Relaxed surfaces of Mn3Ni5 (Cmmm)

Miller indices refer to the conventional cell with roughly a = 6.9 Å, b = 7.3 Å, c = 3.6 Å. A slab's termination, or an adsorbate's site, needn't be the most stable one. Unless it was free, the lattice is the bulk crystal's, which may come from another functional.

A (221) slab (18 Mn and 30 Ni atoms, net moment 35.7 μB), relaxed in r2SCAN:
48
Lattice="5.0698 0 0 0.069 8.7676 0 0 0 24.6807" pbc="T T F"
Mn 3.825 3.603 7.139
Mn 0.065 5.857 7.062
Mn 1.418 8.074 7.091
Ni 0.032 1.472 7.239
Ni 1.338 3.63 7.246
Ni 2.603 5.817 7.246
Ni 3.887 8.051 7.235
Ni 2.592 1.438 7.262
Mn 1.324 2.206 9.235
Ni 3.822 2.206 9.245
Ni 2.579 4.364 9.232
Ni 5.094 4.384 9.219
Ni 1.312 6.568 9.225
Mn 0.077 8.761 9.242
Mn 3.822 6.545 9.259
Ni 2.601 8.758 9.25
Ni 1.262 0.725 11.328
Mn 3.751 0.71 11.341
Ni 2.54 2.92 11.318
Mn 5.07 2.93 11.321
Mn 1.319 5.132 11.255
Ni 3.81 5.111 11.298
Ni 2.565 7.303 11.296
Ni 5.1 7.299 11.304
Mn 1.319 8.045 13.34
Ni 2.505 1.452 13.384
Ni 5.039 1.456 13.377
Ni 1.26 3.644 13.383
Mn 3.75 3.623 13.426
Ni 2.53 5.835 13.363
Mn 5.069 5.825 13.36
Ni 3.808 8.03 13.353
Mn 1.248 2.21 15.422
Ni 2.491 4.391 15.449
Ni 1.248 6.549 15.436
Mn 3.746 6.549 15.446
Ni 2.538 8.764 15.43
Mn 5.062 8.761 15.439
Ni 3.758 2.187 15.456
Ni 5.046 4.371 15.462
Ni 1.183 0.704 17.445
Ni 2.467 2.938 17.435
Ni 3.731 5.125 17.435
Ni 2.477 7.317 17.419
Ni 5.038 7.283 17.442
Mn 1.245 5.152 17.542
Mn 3.652 0.681 17.59
Mn 5.005 2.898 17.619

A (110) slab (9 Mn and 15 Ni atoms, net moment 17.7 μB), relaxed in r2SCAN with the first 8 atoms held:
24
Lattice="3.5768 0 0 0 5.0698 0 0 0 28.214" pbc="T T F"
Mn 1.788 1.322 12.24
Ni 1.788 3.813 12.209
Ni 0 0.034 13.47
Ni 0 2.569 13.47
Ni 1.788 1.326 14.731
Mn 1.788 3.816 14.7
Mn 0 0.069 16.005
Ni 0 2.604 16.005
Mn 1.788 1.23 7.147
Ni 1.788 3.751 7.292
Ni 0 2.483 8.386
Ni 0 5.039 8.358
Ni 1.788 1.253 9.657
Mn 1.788 3.742 9.657
Ni 0 2.528 10.943
Mn 0 5.067 10.935
Mn 1.788 1.39 17.313
Ni 1.788 3.885 17.279
Ni 0 0.109 18.549
Ni 0 2.64 18.515
Ni 1.788 1.409 19.833
Mn 1.788 3.914 19.769
Ni 0 2.678 20.92
Mn 0 0.184 21.156
